Relaxed surfaces of AgGaSe2 (I-42d)

Miller indices refer to the conventional cell with roughly a = 6.0 Å, c = 11.1 Å. A slab's termination, or an adsorbate's site, needn't be the most stable one. Unless it was free, the lattice is the bulk crystal's, which may come from another functional.

A (110) slab with H added as an adsorbate (6 Ag, 6 Ga, 1 H and 12 Se atoms, net moment 1 μB), relaxed in r2SCAN with the first 12 atoms held:
25
Lattice="6.9518 0 0 -1.7455 6.7291 0 0 0 25.3101" pbc="T T F"
Se 2.996 5.954 5.519
Se 0.059 2.426 6.224
Ga 6.525 0.116 6.657
Ag 2.382 3.736 6.674
Ag 2.045 6.555 7.866
Se -0.599 5.79 8.1
Ga -0.846 3.368 8.238
Se 3.841 2.504 8.463
Se 0.324 2.605 10.233
Ag 5.21 6.696 10.333
Ga 2.637 3.311 10.412
Se 2.729 5.74 10.375
Se 3.69 2.352 12.363
Ga 1.731 6.662 12.393
Ag -0.732 3.287 12.574
Se -0.58 5.956 12.591
Se 2.903 6.026 14.424
Ga 0.037 0.058 14.593
Se 0.388 2.444 14.838
Ag 2.981 3.324 14.76
Ga 5.369 3.517 15.873
Ag 3.06 0.504 16.217
Se -0.927 5.776 16.611
Se 4.529 2.062 17.749
H 3.509 3.058 18.104

A (110) slab with H added as an adsorbate (6 Ag, 6 Ga, 1 H and 12 Se atoms, net moment 1 μB), relaxed in r2SCAN with the first 12 atoms held:
25
Lattice="6.9518 0 0 -1.7455 6.7291 0 0 0 25.3101" pbc="T T F"
Se 2.996 5.954 5.519
Se 0.059 2.426 6.224
Ga 6.525 0.116 6.657
Ag 2.382 3.736 6.674
Ag 2.045 6.555 7.866
Se -0.599 5.79 8.1
Ga -0.846 3.368 8.238
Se 3.841 2.504 8.463
Se 0.324 2.605 10.233
Ag 5.21 6.696 10.333
Ga 2.637 3.311 10.412
Se 2.729 5.74 10.375
Se 3.635 2.371 12.399
Ga 1.753 6.665 12.414
Ag -0.84 3.288 12.497
Se -0.549 5.934 12.575
Se 2.962 5.907 14.395
Ga -1.649 6.687 14.62
Se 0.282 2.371 14.666
Ag 2.832 3.232 14.802
Ag 3.172 0.275 16.21
Se -0.777 5.751 16.632
Ga -0.638 3.281 16.744
Se 4.043 2.522 16.931
H 0.285 2.966 17.942

A (110) slab with H added as an adsorbate (6 Ag, 6 Ga, 1 H and 12 Se atoms), relaxed in r2SCAN with the first 12 atoms held:
25
Lattice="6.9518 0 0 -1.7455 6.7291 0 0 0 25.3101" pbc="T T F"
Se 2.996 5.954 5.519
Se 0.059 2.426 6.224
Ga 6.525 0.116 6.657
Ag 2.382 3.736 6.674
Ag 2.045 6.555 7.866
Se -0.599 5.79 8.1
Ga -0.846 3.368 8.238
Se 3.841 2.504 8.463
Se 0.324 2.605 10.233
Ag 5.21 6.696 10.333
Ga 2.637 3.311 10.412
Se 2.729 5.74 10.375
Se 3.636 2.369 12.39
Ga 1.754 6.676 12.397
Ag -0.78 3.297 12.541
Se -0.551 5.959 12.597
Se 2.955 5.996 14.39
Ga 0.085 0.01 14.63
H 4.665 3.726 14.678
Se 0.399 2.43 14.789
Ag 2.92 3.162 14.945
Ga 5.561 3.516 16.075
Ag 3.194 0.36 16.232
Se -0.837 5.794 16.667
Se 3.889 2.525 17.401

A (110) slab with H added as an adsorbate (6 Ag, 6 Ga, 1 H and 12 Se atoms, net moment 1 μB), relaxed in r2SCAN with the first 12 atoms held:
25
Lattice="6.9518 0 0 -1.7455 6.7291 0 0 0 25.3101" pbc="T T F"
Se 2.996 5.954 5.519
Se 0.059 2.426 6.224
Ga 6.525 0.116 6.657
Ag 2.382 3.736 6.674
Ag 2.045 6.555 7.866
Se -0.599 5.79 8.1
Ga -0.846 3.368 8.238
Se 3.841 2.504 8.463
Se 0.324 2.605 10.233
Ag 5.21 6.696 10.333
Ga 2.637 3.311 10.412
Se 2.729 5.74 10.375
Ga 3.465 0.018 12.334
Se 3.471 2.416 12.503
Ag 5.968 3.231 12.451
Se -0.531 5.893 12.574
Se 3.029 5.856 14.188
Ga -1.681 6.691 14.546
Se 0.285 2.394 14.698
Ag 2.499 3.688 15.701
Ga 5.591 3.305 16.136
Ag 1.659 6.442 16.444
Se -1.008 5.643 16.617
H 1.968 4.793 17.019
Se 3.912 2.173 17.236

A (110) slab (6 Ag, 6 Ga and 12 Se atoms), relaxed in r2SCAN with the first 12 atoms held:
24
Lattice="6.9518 0 0 -1.7455 6.7291 0 0 0 25.3101" pbc="T T F"
Se 2.996 5.954 5.519
Se 0.059 2.426 6.224
Ga 6.525 0.116 6.657
Ag 2.382 3.736 6.674
Ag 2.045 6.555 7.866
Se -0.599 5.79 8.1
Ga -0.846 3.368 8.238
Se 3.841 2.504 8.463
Se 0.324 2.605 10.233
Ag 5.21 6.696 10.333
Ga 2.637 3.311 10.412
Se 2.729 5.74 10.375
Se 3.6 2.382 12.439
Ga 1.77 6.68 12.399
Ag 6.073 3.346 12.461
Se -0.544 5.98 12.582
Se 2.977 5.873 14.35
Ga 0.034 0.016 14.577
Se 0.269 2.441 14.705
Ag 2.908 3.2 14.955
Ag 3.274 0.386 16.133
Ga 5.659 3.495 16.164
Se -0.807 5.806 16.594
Se 3.875 2.6 17.301
